Relaxed crystal structures

LiLa2NbO6 (P21/c), no spin, relaxed in r2SCAN+U:
{"group": "P2_1/c", "cell": {"a": 5.62, "b": 5.778, "c": 9.71, "beta": 125.07}, "sites": [["Li", "2a", 0, 0, 0], ["La", "4e", 0.238, 0.051, 0.7481], ["Nb", "2d", 0.5, 0, 0.5], ["O", "4e", 0.1676, 0.1898, 0.4541], ["O", "4e", 0.2605, 0.7156, 0.4481], ["O", "4e", 0.3531, 0.0311, 0.2595]]}
